Eu3PBi (P-6m2)

This crystal was modelled from Sr3PBi (P-6m2; itself a randomly generated crystal) by replacing Sr by Eu.

Method
PBE: plane-wave DFT, gave the structure
PET-OMat-S: machine-learned potential, relaxed for itself
r2SCAN: meta-GGA DFT, relaxed for itself

Computing times, on virtual CPUs of a shared Intel Xeon (Granite Rapids) server
Method | k-points | One run
PBE | 8×8×4 | 3.2 min on 1 CPU
r2SCAN | 8×8×4 | 1.9 min on 4 CPUs
PET-OMat-S | n/a | 1.1 s on 1 CPU
One run is the wall time to compute the 5-atom cell from scratch, at fixed geometry with those k-points, plus any analysis of its bands, orbitals and charges, which differs between methods.

A machine-learned potential finds that this structure, once disturbed, distorts and gains at least 268 meV per atom. The density of states is a broadened average over interpolated bands, and can be 20% or more from the value at the Fermi level itself. The formation energy's elemental references include orthorhombic P. PBE: Without U the 4f levels lie too near the Fermi level. r2SCAN: Without U the 4f levels lie too near the Fermi level. Bulk Eu3PBi was computed with parallel spins. At its relaxed geometry under PBE, the lower of two antiparallel starts ends about 15 meV per magnetic atom higher, and no other order was tried.

Structure
The crystal is hexagonal (P-6m2). Its primitive cell in extended XYZ format, in Å:
5
Lattice="4.9576 0 0 -2.4788 4.2934 0 0 0 9.3016" pbc="T T T"
P 2.479 1.431 4.651
Eu 2.479 1.431 1.753
Eu 0 2.862 4.651
Eu 2.479 1.431 7.549
Bi 0 0 0

Properties
Property | PBE | PET-OMat-S | r2SCAN
Formation energy (eV/atom) | −0.766 | −0.760 | −0.929
Spin moment per atom (μB) | 4.20 | n/a | 4.20
Volume per atom (Å³) | 39.60 | 39.96 | 39.81
Bulk modulus (GPa) | n/a | 27 | n/a
Density of states at E_F (states/eV per atom) | 1.22 | n/a | 0.55

It has no band gap in PBE.

Stability
At 0 K, PET-OMat-S finds a vibration that is very soft or unstable.